Relaxed structures: Sr2SI2

In Sr2SI2, a fraction x of the Sr atoms was replaced by Ba. Every composition used one cell of 15 atoms with 6 of these sites, and the atoms and the lattice relaxed.

Sr2SI2 (C2/m), relaxed in HSE06+D3 (VASP):
{"group": "C2/m", "cell": {"a": 7.757, "b": 4.482, "c": 11.153, "beta": 103.4}, "sites": [["I", "4i", 0.2223, 0, 0.6671], ["S", "2a", 0, 0, 0], ["Sr", "4i", 0.1153, 0.5, 0.8458]]}

Sr2SI2 (started in C2/m), relaxed in rVV10 (our DFT code):
{"group": "R-3m", "cell": {"a": 4.475, "c": 31.875}, "sites": [["I", "6c", 0, 0, 0.2184], ["S", "3a", 0, 0, 0], ["Sr", "6c", 0, 0, 0.3862]]}

Sr2SI2 (started in C2/m), relaxed in r2SCAN+D3(BJ) (our DFT code):
{"group": "R-3m", "cell": {"a": 4.464, "c": 32.086}, "sites": [["I", "6c", 0, 0, 0.2203], ["S", "3a", 0, 0, 0], ["Sr", "6c", 0, 0, 0.3855]]}

BaSr5S3I6 (Cm), relaxed in rVV10 (our DFT code):
{"group": "Cm", "cell": {"a": 7.835, "b": 13.571, "c": 10.973, "beta": 103.77}, "sites": [["Ba", "2a", 0.4433, 0.5, 0.8295], ["I", "2a", 0.0272, 0.5, 0.6522], ["I", "2a", 0.1128, 0, 0.3438], ["I", "4b", 0.0625, 0.1785, 0.652], ["I", "4b", 0.1153, 0.3342, 0.3433], ["S", "2a", 0.3395, 0, 0.0034], ["S", "4b", 0.3319, 0.3304, 0.0035], ["Sr", "2a", 0.2206, 0.5, 0.1591], ["Sr", "4b", 0.2198, 0.1662, 0.1608], ["Sr", "4b", 0.4488, 0.1667, 0.8465]]}

BaSr5S3I6 (Cm), relaxed in r2SCAN+D3(BJ) (our DFT code):
{"group": "Cm", "cell": {"a": 7.819, "b": 13.543, "c": 11.051, "beta": 103.64}, "sites": [["Ba", "2a", 0.2227, 0.5, 0.1685], ["I", "2a", 0.0553, 0.5, 0.6625], ["I", "2a", 0.1379, 0, 0.3415], ["I", "4b", 0.0537, 0.1661, 0.6629], ["I", "4b", 0.1019, 0.3213, 0.3417], ["S", "2a", 0.327, 0, 0.9966], ["S", "4b", 0.3348, 0.3305, 0.9966], ["Sr", "2a", 0.4467, 0.5, 0.8428], ["Sr", "4b", 0.2171, 0.1667, 0.1512], ["Sr", "4b", 0.4476, 0.1663, 0.8417]]}

BaSrSI2 (P1), relaxed in rVV10 (our DFT code):
15
Lattice="-0.0001 8.0019 -0.0043 6.9248 -4.001 0.002 -2.3079 -1.3276 -10.732" pbc="T T T"
Sr -0.001 5.348 -9.102
Ba 2.299 1.332 -8.985
Ba 4.626 -2.666 -8.948
I 0.021 -0.153 -6.965
I 4.737 0.101 -6.977
I 2.166 4.064 -6.981
I 2.318 -1.514 -3.704
I -0.165 2.754 -3.704
I 4.773 2.768 -3.698
Ba 2.306 1.337 -1.866
Sr 4.618 -2.664 -1.675
Sr 0.002 5.334 -1.691
S 4.61 -0.053 -0.037
S 2.301 4.1 -0.04
S 0.014 7.956 -0.042

BaSrSI2 (P1), relaxed in r2SCAN+D3(BJ) (our DFT code):
15
Lattice="-0.0001 7.9953 -0.0041 6.9175 -3.9977 0.0019 -2.3055 -1.3269 -10.8223" pbc="T T T"
Sr -0.001 5.343 -9.205
Ba 4.621 -2.664 -9.053
Ba 2.297 1.332 -9.08
I 0.015 -0.157 -7.096
I 4.738 0.096 -7.109
I 2.164 4.067 -7.112
I 2.312 -1.517 -3.665
I -0.167 2.757 -3.661
I 4.774 2.765 -3.656
Ba 2.304 1.333 -1.859
Sr 4.611 -2.662 -1.664
Sr 0.003 5.33 -1.676
S 4.603 -0.052 -0.037
S 2.301 4.098 -0.039
S 0.013 7.948 -0.041

Ba5SrS3I6 (Cm), relaxed in rVV10 (our DFT code):
{"group": "Cm", "cell": {"a": 8.156, "b": 14.128, "c": 11.116, "beta": 104.15}, "sites": [["Ba", "2a", 0.0538, 0, 0.164], ["Ba", "4b", 0.0543, 0.3329, 0.1615], ["Ba", "4b", 0.277, 0.3335, 0.8305], ["I", "2a", 0.4048, 0.5, 0.6517], ["I", "2a", 0.4535, 0, 0.3533], ["I", "4b", 0.3736, 0.1562, 0.6521], ["I", "4b", 0.4502, 0.3321, 0.3543], ["S", "2a", 0.1596, 0.5, 0.9964], ["S", "4b", 0.1683, 0.1632, 0.9964], ["Sr", "2a", 0.2814, 0, 0.8451]]}

Ba5SrS3I6 (Cm), relaxed in r2SCAN+D3(BJ) (our DFT code):
{"group": "Cm", "cell": {"a": 8.158, "b": 14.13, "c": 11.213, "beta": 104.03}, "sites": [["Ba", "2a", 0.2804, 0, 0.8391], ["Ba", "4b", 0.0555, 0.3334, 0.1669], ["Ba", "4b", 0.2799, 0.333, 0.8408], ["I", "2a", 0.383, 0.5, 0.6538], ["I", "2a", 0.426, 0, 0.3411], ["I", "4b", 0.3852, 0.1675, 0.653], ["I", "4b", 0.4574, 0.3438, 0.3408], ["S", "2a", 0.1741, 0.5, 0.0036], ["S", "4b", 0.1648, 0.1631, 0.0036], ["Sr", "2a", 0.051, 0, 0.1524]]}

Ba2SI2 (C2/m), relaxed in HSE06+D3 (VASP):
{"group": "C2/m", "cell": {"a": 8.242, "b": 4.763, "c": 11.343, "beta": 103.99}, "sites": [["Ba", "4i", 0.1136, 0.5, 0.8404], ["I", "4i", 0.2202, 0, 0.6602], ["S", "2a", 0, 0, 0]]}

Ba2SI2 (started in C2/m), relaxed in rVV10 (our DFT code):
{"group": "R-3m", "cell": {"a": 4.753, "c": 32.439}, "sites": [["Ba", "6c", 0, 0, 0.3881], ["I", "6c", 0, 0, 0.2158], ["S", "3a", 0, 0, 0]]}

Ba2SI2 (started in C2/m), relaxed in r2SCAN+D3(BJ) (our DFT code):
{"group": "R-3m", "cell": {"a": 4.757, "c": 32.742}, "sites": [["Ba", "6c", 0, 0, 0.3872], ["I", "6c", 0, 0, 0.2183], ["S", "3a", 0, 0, 0]]}
